Relaxed crystal structures

K4LiSn2N3 (I4/mmm), relaxed in r2SCAN:
{"group": "I4/mmm", "cell": {"a": 9.034, "c": 6.716}, "sites": [["K", "8f", 0.25, 0.25, 0.25], ["Li", "2a", 0, 0, 0], ["Sn", "4c", 0, 0.5, 0], ["N", "2b", 0, 0, 0.5], ["N", "4e", 0, 0, 0.3245]]}

K4LiSn2N3 (P31m), relaxed in r2SCAN:
{"group": "P31m", "cell": {"a": 6.003, "c": 6.571}, "sites": [["N", "3c", 0.3388, 0, 0], ["Sn", "2b", "1/3", "2/3", 0.1477], ["Li", "1a", 0, 0, 0.982], ["K", "1a", 0, 0, 0.3291], ["K", "3c", 0.6369, 0, 0.7188]]}

KSnN (P63mc), relaxed in r2SCAN:
{"group": "P6_3mc", "cell": {"a": 3.414, "c": 12.236}, "sites": [["N", "2b", "1/3", "2/3", 0], ["Sn", "2b", "2/3", "1/3", 0.0852], ["K", "2a", 0, 0, 0.844]]}

K4LiSn2N3 (P1), relaxed in r2SCAN:
{"group": "P1", "cell": {"a": 8.346, "b": 8.437, "c": 9.045, "alpha": 88.51, "beta": 88.04, "gamma": 61.11}, "sites": [["K", "1a", 0, 0, 0], ["K", "1a", 0.002, 0.6825, 0.6533], ["K", "1a", 0.2347, 0.2555, 0.0294], ["K", "1a", 0.3583, 0.5945, 0.2617], ["K", "1a", 0.4248, 0.833, 0.6607], ["K", "1a", 0.583, 0.2563, 0.6663], ["K", "1a", 0.6793, 0.931, 0.2604], ["K", "1a", 0.7386, 0.5146, 0.9937], ["Li", "1a", 0.3103, 0.5888, 0.9408], ["Li", "1a", 0.638, 0.9363, 0.9405], ["Sn", "1a", 0.0039, 0.2553, 0.676], ["Sn", "1a", 0.0196, 0.0567, 0.4083], ["Sn", "1a", 0.2282, 0.2608, 0.4258], ["Sn", "1a", 0.8214, 0.4588, 0.4073], ["N", "1a", 0.0487, 0.6449, 0.9668], ["N", "1a", 0.3804, 0.7677, 0.9696], ["N", "1a", 0.4494, 0.8693, 0.9708], ["N", "1a", 0.5001, 0.3485, 0.9805], ["N", "1a", 0.5989, 0.1833, 0.9863], ["N", "1a", 0.8852, 0.7559, 0.965]]}

K4LiSn2N3 (P212121), relaxed in r2SCAN:
{"group": "P2_12_12_1", "cell": {"a": 12.846, "b": 12.931, "c": 13.258}, "sites": [["K", "4a", 0.0359, 0.2094, 0.3484], ["K", "4a", 0.038, 0.2304, 0.7996], ["K", "4a", 0.063, 0.9167, 0.9463], ["K", "4a", 0.0699, 0.4356, 0.0735], ["K", "4a", 0.1346, 0.5208, 0.7939], ["K", "4a", 0.2025, 0.8616, 0.5357], ["K", "4a", 0.2107, 0.974, 0.2454], ["K", "4a", 0.2493, 0.7014, 0.0185], ["Li", "4a", 0.0832, 0.0884, 0.5631], ["Li", "4a", 0.1736, 0.8058, 0.7985], ["Sn", "4a", 0.0193, 0.1696, 0.0739], ["Sn", "4a", 0.0787, 0.4895, 0.3297], ["Sn", "4a", 0.1677, 0.5772, 0.516], ["Sn", "4a", 0.1835, 0.6919, 0.3223], ["N", "4a", 0.0397, 0.6872, 0.9552], ["N", "4a", 0.0803, 0.9833, 0.6626], ["N", "4a", 0.0869, 0.7131, 0.8761], ["N", "4a", 0.0911, 0.9081, 0.7208], ["N", "4a", 0.1851, 0.0861, 0.4561], ["N", "4a", 0.2329, 0.1275, 0.3854]]}

K4LiSn2N3 (C2/c), relaxed in r2SCAN:
{"group": "C2/c", "cell": {"a": 13.051, "b": 13.111, "c": 14.84, "beta": 111.7}, "sites": [["K", "8f", 0.092, 0.1021, 0.4693], ["K", "8f", 0.0972, 0.4521, 0.6902], ["K", "8f", 0.1725, 0.3803, 0.0195], ["K", "8f", 0.2019, 0.261, 0.3], ["Li", "8f", 0.0883, 0.3688, 0.4323], ["Sn", "8f", 0.043, 0.1845, 0.8565], ["Sn", "8f", 0.1129, 0.0246, 0.7471], ["N", "8f", 0.0202, 0.374, 0.2942], ["N", "8f", 0.0252, 0.4648, 0.4893], ["N", "8f", 0.2128, 0.2824, 0.4915]]}

K4LiSn2N3 (P1), relaxed in r2SCAN:
{"group": "P1", "cell": {"a": 9.236, "b": 8.411, "c": 7.527, "alpha": 94.44, "beta": 85.97, "gamma": 84.46}, "sites": [["Li", "1a", 0.51, 0.5, 0.32], ["Li", "1a", 0.5605, 0.4562, 0.6421], ["N", "1a", 0.5092, 0.5497, 0.0668], ["N", "1a", 0.5272, 0.51, 0.9015], ["N", "1a", 0.6241, 0.6236, 0.4857], ["N", "1a", 0.6833, 0.7502, 0.4703], ["N", "1a", 0.5331, 0.2946, 0.4213], ["N", "1a", 0.522, 0.1508, 0.4007], ["K", "1a", 0.7915, 0.5669, 0.1443], ["K", "1a", 0.4285, 0.8581, 0.3328], ["K", "1a", 0.2331, 0.2536, 0.4761], ["K", "1a", 0.5575, 0.2141, 0.0356], ["K", "1a", 0.9005, 0.5962, 0.626], ["K", "1a", 0.527, 0.8192, 0.8029], ["K", "1a", 0.2214, 0.5734, 0.9726], ["K", "1a", 0.8109, 0.0288, 0.4463], ["Sn", "1a", 0.1716, 0.0576, 0.06], ["Sn", "1a", 0.8992, 0.9234, -0.0266], ["Sn", "1a", 0.9659, 0.2275, 0.8382], ["Sn", "1a", 0.1388, 0.9208, 0.694]]}

K4LiSn2N3 (P1), relaxed in r2SCAN:
{"group": "P1", "cell": {"a": 8.222, "b": 15.333, "c": 38.413, "alpha": 88.86, "beta": 86.49, "gamma": 89.94}, "sites": [["K", "1a", 0, 0, 0], ["K", "1a", 0.0004, 0.7483, 0.0057], ["K", "1a", 0.0017, 0.4942, 0.0019], ["K", "1a", 0.0099, 0.0024, 0.8903], ["K", "1a", 0.0375, 0.7559, 0.8724], ["K", "1a", 0.0377, 0.5059, 0.8976], ["K", "1a", 0.0446, 0.2613, 0.8922], ["K", "1a", 0.0513, 0.7353, 0.5172], ["K", "1a", 0.072, 0.2578, 0.3175], ["K", "1a", 0.0872, 0.7133, 0.4031], ["K", "1a", 0.1141, 0.7, 0.7584], ["K", "1a", 0.118, 0.201, 0.4713], ["K", "1a", 0.1598, 0.7213, 0.2019], ["K", "1a", 0.1759, 0.8635, 0.6728], ["K", "1a", 0.2038, 0.0727, 0.2261], ["K", "1a", 0.2272, 0.4017, 0.3882], ["K", "1a", 0.2292, 0.3711, 0.2261], ["K", "1a", 0.2801, 0.0067, 0.3592], ["K", "1a", 0.2809, 0.2301, 0.6424], ["K", "1a", 0.2861, 0.0097, 0.8056], ["K", "1a", 0.3027, 0.8001, 0.29], ["K", "1a", 0.3103, 0.4872, 0.8116], ["K", "1a", 0.3704, 0.5218, 0.5006], ["K", "1a", 0.3721, 0.719, 0.6004], ["K", "1a", 0.3834, 0.9593, 0.492], ["K", "1a", 0.4432, 0.4653, 0.6928], ["K", "1a", 0.4555, 0.25, 0.5409], ["K", "1a", 0.4554, 0.4962, 0.1433], ["K", "1a", 0.4617, 0.2344, 0.1429], ["K", "1a", 0.4685, 0.9793, 0.1377], ["K", "1a", 0.4771, 0.7343, 0.1151], ["K", "1a", 0.4952, 0.2447, 0.0216], ["K", "1a", 0.4989, 0.7476, 0.0123], ["K", "1a", 0.5007, 0.4971, 0.0073], ["K", "1a", 0.5015, 0.998, 0.0075], ["K", "1a", 0.5163, 0.0236, 0.6913], ["K", "1a", 0.5282, 0.5064, 0.8946], ["K", "1a", 0.5296, 0.2568, 0.867], ["K", "1a", 0.5342, 0.7507, 0.8609], ["K", "1a", 0.5563, 0.014, 0.881], ["K", "1a", 0.5894, 0.7618, 0.3794], ["K", "1a", 0.6055, 0.2058, 0.3163], ["K", "1a", 0.6589, 0.7422, 0.2], ["K", "1a", 0.7005, 0.4841, 0.3796], ["K", "1a", 0.7065, 0.0817, 0.226], ["K", "1a", 0.7166, 0.3989, 0.2285], ["K", "1a", 0.7185, 0.5387, 0.5716], ["K", "1a", 0.7394, 0.8617, 0.6168], ["K", "1a", 0.7723, 0.9158, 0.7935], ["K", "1a", 0.7763, 0.0151, 0.3969], ["K", "1a", 0.7871, 0.6575, 0.2938], ["K", "1a", 0.7898, 0.5028, 0.8118], ["K", "1a", 0.7896, 0.9926, 0.5296], ["K", "1a", 0.8029, 0.2299, 0.6122], ["K", "1a", 0.8637, 0.4218, 0.4811], ["K", "1a", 0.9092, 0.6176, 0.6719], ["K", "1a", 0.9453, 0.215, 0.8097], ["K", "1a", 0.9545, 0.9722, 0.1452], ["K", "1a", 0.957, 0.7367, 0.1175], ["K", "1a", 0.9667, 0.2354, 0.1456], ["K", "1a", 0.9682, 0.0839, 0.7151], ["K", "1a", 0.9721, 0.3685, 0.7211], ["K", "1a", 0.9717, 0.4932, 0.1426], ["K", "1a", 0.999, 0.2469, 0.0134], ["Li", "1a", 0.2029, 0.1032, 0.0758], ["Li", "1a", 0.2083, 0.8926, 0.0687], ["Li", "1a", 0.217, 0.3743, 0.0773], ["Li", "1a", 0.2166, 0.5958, 0.0666], ["Li", "1a", 0.292, 0.6591, 0.9416], ["Li", "1a", 0.2991, 0.1386, 0.9481], ["Li", "1a", 0.3021, 0.8641, 0.942], ["Li", "1a", 0.3087, 0.3488, 0.9506], ["Li", "1a", 0.7296, 0.1491, 0.9497], ["Li", "1a", 0.7323, 0.3506, 0.9503], ["Li", "1a", 0.732, 0.8545, 0.9405], ["Li", "1a", 0.7435, 0.3764, 0.0778], ["Li", "1a", 0.7457, 0.6559, 0.9444], ["Li", "1a", 0.7485, 0.5868, 0.0693], ["Li", "1a", 0.7572, 0.1086, 0.0766], ["Li", "1a", 0.7577, 0.8952, 0.0667], ["Sn", "1a", 0.0306, 0.4236, 0.6306], ["Sn", "1a", 0.0491, 0.0406, 0.6253], ["Sn", "1a", 0.0805, 0.3778, 0.5569], ["Sn", "1a", 0.1104, 0.5062, 0.3025], ["Sn", "1a", 0.1192, 0.5608, 0.5786], ["Sn", "1a", 0.1472, 0.9051, 0.5755], ["Sn", "1a", 0.1514, 0.0923, 0.5548], ["Sn", "1a", 0.3084, 0.2237, 0.7443], ["Sn", "1a", 0.3613, 0.4324, 0.5969], ["Sn", "1a", 0.3714, 0.599, 0.3359], ["Sn", "1a", 0.3921, 0.5796, 0.2585], ["Sn", "1a", 0.4017, 0.0205, 0.5994], ["Sn", "1a", 0.4227, 0.7391, 0.4623], ["Sn", "1a", 0.4415, 0.4278, 0.3046], ["Sn", "1a", 0.4516, 0.8348, 0.7456], ["Sn", "1a", 0.4626, 0.1824, 0.406], ["Sn", "1a", 0.4965, 0.7089, 0.688], ["Sn", "1a", 0.5139, 0.3323, 0.4493], ["Sn", "1a", 0.5754, 0.3311, 0.7695], ["Sn", "1a", 0.6047, 0.141, 0.7689], ["Sn", "1a", 0.6157, 0.7414, 0.5233], ["Sn", "1a", 0.6213, 0.2437, 0.7022], ["Sn", "1a", 0.6379, 0.6727, 0.7554], ["Sn", "1a", 0.6378, 0.9352, 0.3069], ["Sn", "1a", 0.6656, 0.1638, 0.4668], ["Sn", "1a", 0.7313, 0.639, 0.4608], ["Sn", "1a", 0.7448, 0.8311, 0.4595], ["Sn", "1a", 0.7749, 0.8183, 0.7096], ["Sn", "1a", 0.7961, 0.2626, 0.4046], ["Sn", "1a", 0.9098, 0.8809, 0.2572], ["Sn", "1a", 0.9361, 0.856, 0.3336], ["Sn", "1a", 0.9435, 0.0331, 0.3026], ["N", "1a", 0.208, 0.096, 0.1558], ["N", "1a", 0.2081, 0.632, 0.1442], ["N", "1a", 0.2103, 0.1022, 0.1243], ["N", "1a", 0.2118, 0.8358, 0.1459], ["N", "1a", 0.2139, 0.3657, 0.1573], ["N", "1a", 0.2154, 0.6152, 0.1135], ["N", "1a", 0.218, 0.3653, 0.1254], ["N", "1a", 0.2188, 0.8576, 0.1157], ["N", "1a", 0.2393, 0.119, 0.0278], ["N", "1a", 0.2421, 0.8746, 0.0214], ["N", "1a", 0.2429, 0.3713, 0.0289], ["N", "1a", 0.2431, 0.6187, 0.0198], ["N", "1a", 0.2587, 0.1258, 0.9961], ["N", "1a", 0.2597, 0.6291, 0.9881], ["N", "1a", 0.2605, 0.8723, 0.9896], ["N", "1a", 0.2617, 0.3671, 0.9971], ["N", "1a", 0.271, 0.1138, 0.8693], ["N", "1a", 0.2777, 0.1213, 0.9003], ["N", "1a", 0.2831, 0.635, 0.8948], ["N", "1a", 0.2851, 0.615, 0.8643], ["N", "1a", 0.2878, 0.392, 0.873], ["N", "1a", 0.2899, 0.8871, 0.8945], ["N", "1a", 0.2897, 0.9046, 0.864], ["N", "1a", 0.2918, 0.3771, 0.9042], ["N", "1a", 0.7032, 0.8464, 0.1443], ["N", "1a", 0.71, 0.3706, 0.1582], ["N", "1a", 0.7111, 0.1039, 0.1565], ["N", "1a", 0.7116, 0.6202, 0.1474], ["N", "1a", 0.7185, 0.3679, 0.1268], ["N", "1a", 0.7187, 0.8656, 0.1131], ["N", "1a", 0.724, 0.1097, 0.1248], ["N", "1a", 0.7239, 0.6054, 0.1163], ["N", "1a", 0.745, 0.3709, 0.0294], ["N", "1a", 0.7457, 0.3673, 0.9976], ["N", "1a", 0.7467, 0.1284, 0.9969], ["N", "1a", 0.7487, 0.1199, 0.0286], ["N", "1a", 0.7491, 0.8693, 0.9875], ["N", "1a", 0.7501, 0.618, 0.0227], ["N", "1a", 0.7498, 0.8744, 0.0193], ["N", "1a", 0.7518, 0.6282, 0.991], ["N", "1a", 0.7685, 0.8694, 0.8931], ["N", "1a", 0.775, 0.3808, 0.9033], ["N", "1a", 0.7802, 0.144, 0.9024], ["N", "1a", 0.7798, 0.6303, 0.8975], ["N", "1a", 0.7835, 0.8801, 0.8614], ["N", "1a", 0.7921, 0.3944, 0.8723], ["N", "1a", 0.7921, 0.611, 0.8673], ["N", "1a", 0.8113, 0.1481, 0.8711]]}

K4LiSn2N3 (C2), relaxed in r2SCAN:
{"group": "C2", "cell": {"a": 17.428, "b": 15.577, "c": 11.565, "beta": 126.38}, "sites": [["K", "4c", 0.0693, 0, 0.216], ["K", "4c", 0.1038, 0.2762, 0.9841], ["K", "4c", 0.11, 0.5892, 0.9832], ["K", "4c", 0.1107, 0.2247, 0.45], ["K", "4c", 0.1199, 0.793, 0.4239], ["K", "4c", 0.1316, 0.6037, 0.6598], ["K", "4c", 0.1472, 0.0008, 0.7023], ["K", "4c", 0.2475, 0.85, 0.1207], ["Li", "4c", 0.1096, 0.7914, 0.7723], ["Li", "4c", 0.1395, 0.0742, 0.9901], ["Sn", "4c", 0.0088, 0.4447, 0.3108], ["Sn", "4c", 0.1521, 0.4005, 0.261], ["Sn", "4c", 0.1519, 0.5766, 0.3487], ["Sn", "4c", 0.2063, 0.4326, 0.5515], ["N", "4c", 0.0315, 0.7674, 0.5639], ["N", "4c", 0.0353, 0.1182, 0.0014], ["N", "4c", 0.0875, 0.8961, 0.8395], ["N", "4c", 0.1158, 0.9638, 0.9073], ["N", "4c", 0.2044, 0.7122, 0.9104], ["N", "4c", 0.2392, 0.1526, 0.0376]]}

K4LiSn2N3 (P1), relaxed in r2SCAN:
{"group": "P1", "cell": {"a": 8.137, "b": 8.819, "c": 9.49, "alpha": 91.55, "beta": 88.66, "gamma": 120.56}, "sites": [["Li", "1a", 0.656, 0.327, 0.03], ["Li", "1a", 0.3467, 0.6852, 1.0316], ["N", "1a", 0.4503, 0.0815, 1.049], ["N", "1a", 0.3862, 0.9195, 0.0601], ["N", "1a", 0.5979, 0.5106, 0.0534], ["N", "1a", 0.5563, 0.6294, 1.0499], ["N", "1a", 0.9267, 0.3955, -0.0228], ["N", "1a", 0.0966, 0.5122, 0.9787], ["K", "1a", 0.2281, 0.2754, 0.0175], ["K", "1a", 0.466, 0.0658, 0.3411], ["K", "1a", 0.7511, 1.0166, 1.0033], ["K", "1a", 0.3473, 0.9304, 0.7771], ["K", "1a", 0.5083, 0.587, 0.3396], ["K", "1a", -0.0163, 0.7194, 0.1212], ["K", "1a", 0.5925, 0.5586, 0.7669], ["K", "1a", 0.9816, 0.431, 0.6845], ["Sn", "1a", -0.0218, 0.084, 0.3438], ["Sn", "1a", 0.9851, 0.8044, 0.5069], ["Sn", "1a", 0.1914, 0.1765, 0.6075], ["Sn", "1a", 0.7672, -0.0283, 0.6098]]}

K4LiSn2N3 (P212121), relaxed in r2SCAN:
{"group": "P2_12_12_1", "cell": {"a": 13.049, "b": 12.199, "c": 14.382}, "sites": [["Li", "4a", 0.1295, 0.1104, 0.0833], ["Li", "4a", 0.6497, 0.6393, 0.7038], ["N", "4a", 0.1576, -0.0176, 0.1838], ["N", "4a", 0.2064, 0.8963, 0.1634], ["N", "4a", 0.1998, 0.1301, -0.0329], ["N", "4a", 0.2479, 0.1292, 0.8934], ["N", "4a", 0.019, 0.2075, 0.1135], ["N", "4a", 0.9611, 0.2669, 0.1604], ["K", "4a", 0.038, 0.2595, 0.9106], ["K", "4a", 1.0414, 0.1165, 0.2849], ["K", "4a", 0.3242, 0.9561, 0.0107], ["K", "4a", 0.6864, 0.8506, 0.5689], ["K", "4a", 0.3493, 0.6286, 0.6638], ["K", "4a", 0.8562, 0.491, 0.7265], ["K", "4a", 0.035, 0.8591, 0.0556], ["K", "4a", 0.7883, 0.801, 0.8565], ["Sn", "4a", 0.4028, 0.4351, 0.4879], ["Sn", "4a", 0.2394, 0.3149, 0.3921], ["Sn", "4a", 0.4542, 0.2803, 0.3359], ["Sn", "4a", 0.3586, 0.4878, 0.2922]]}

K4LiSn2N3 (P21), relaxed in r2SCAN:
{"group": "P2_1", "cell": {"a": 13.037, "b": 12.852, "c": 12.969, "beta": 90.89}, "sites": [["K", "2a", 0.0447, 0.2076, 0.1155], ["K", "2a", 0.038, 0.2478, 0.5618], ["K", "2a", 0.0663, 0.9382, 0.6938], ["K", "2a", 0.0677, 0.4259, 0.8056], ["K", "2a", 0.1379, 0.5393, 0.5402], ["K", "2a", 0.2072, 0.8595, 0.2801], ["K", "2a", 0.2137, 0.9847, 1.0067], ["K", "2a", 0.2389, 0.7094, 0.7657], ["K", "2a", 0.464, 0.7996, 0.6072], ["K", "2a", 0.4628, 0.7613, 0.0494], ["K", "2a", 0.4452, 0.0692, 0.1851], ["K", "2a", 0.4162, 0.5608, 0.3166], ["K", "2a", 0.3497, 0.4764, 0.0411], ["K", "2a", 0.3039, 0.1374, 0.7853], ["K", "2a", 0.3053, 0.0399, 0.4851], ["K", "2a", 0.2436, 0.3075, 0.2907], ["Li", "2a", 0.0853, 0.0811, 0.3356], ["Li", "2a", 0.1791, 0.8368, 0.5461], ["Li", "2a", 0.4301, 0.9191, 0.8349], ["Li", "2a", 0.3286, 0.2073, 0.0712], ["Sn", "2a", 0.0281, 0.1667, 0.8408], ["Sn", "2a", 0.0732, 0.4856, 0.0686], ["Sn", "2a", 0.158, 0.5823, 0.2576], ["Sn", "2a", 0.1723, 0.6934, 0.0591], ["Sn", "2a", 0.4863, 0.8295, 0.327], ["Sn", "2a", 0.4188, 0.5169, 0.5808], ["Sn", "2a", 0.3297, 0.4222, 0.7655], ["Sn", "2a", 0.3133, 0.3154, 0.5656], ["N", "2a", 0.022, 0.6925, 0.6566], ["N", "2a", 0.036, 0.9378, 0.3777], ["N", "2a", 0.09, 0.7412, 0.6097], ["N", "2a", 0.102, 0.948, 0.4494], ["N", "2a", 0.1952, 0.0848, 0.2297], ["N", "2a", 0.2415, 0.1364, 0.163], ["N", "2a", 0.4284, 0.3767, 0.2153], ["N", "2a", 0.4313, 0.0325, 0.9394], ["N", "2a", 0.4394, 0.3055, 0.1497], ["N", "2a", 0.3913, 0.1098, 0.9815], ["N", "2a", 0.323, 0.9154, 0.7262], ["N", "2a", 0.272, 0.8966, 0.6461]]}

K4LiSn2N3 (P41212), relaxed in r2SCAN:
{"group": "P4_12_12", "cell": {"a": 9.183, "c": 27.822}, "sites": [["N", "8b", 0.2491, 0.2506, 0.022], ["Li", "8b", 0.2431, 0.2252, 0.0903], ["N", "8b", 0.2436, 0.3971, 0.1299], ["N", "8b", 0.2518, 0.0296, 0.1106], ["K", "8b", 0.5466, 0.2899, 0.9599], ["K", "8b", 0.2944, 0.9529, 0.016], ["K", "8b", 0.9653, 0.9294, 0.1033], ["K", "8b", 0.9555, 0.473, 0.1238], ["Sn", "8b", 0.6757, 0.6572, 0.0526], ["Sn", "8b", 0.9417, 0.7114, 0.9959]]}

K4LiSn2N3 (P212121), relaxed in r2SCAN:
{"group": "P2_12_12_1", "cell": {"a": 8.427, "b": 16.33, "c": 16.036}, "sites": [["K", "4a", -0.0107, 0.0858, 0.4622], ["K", "4a", -0.0089, 0.4147, 0.4651], ["K", "4a", 0.0149, 0.5982, 0.2782], ["K", "4a", 0.035, 0.8484, 0.2769], ["K", "4a", 0.1086, 0.2519, 0.6335], ["K", "4a", 0.1889, 0.1266, 0.974], ["K", "4a", 0.1949, 0.356, 0.963], ["K", "4a", 0.1667, 0.7651, 0.6794], ["Li", "4a", 0.0832, 0.1149, 0.7837], ["Li", "4a", 0.1054, 0.4043, 0.7706], ["Sn", "4a", 0.1532, 0.9519, 0.8312], ["Sn", "4a", 0.1494, 0.9978, 0.6531], ["Sn", "4a", 0.1704, 0.5674, 0.8258], ["Sn", "4a", 0.1684, 0.5237, 0.6463], ["N", "4a", -0.0232, 0.2148, 0.3418], ["N", "4a", 0.0556, 0.7617, 0.1056], ["N", "4a", -0.0094, 0.7185, 0.4059], ["N", "4a", 0.0562, 0.7703, 0.4455], ["N", "4a", 0.1581, 0.2231, 0.8154], ["N", "4a", 0.1775, 0.2958, 0.7978]]}
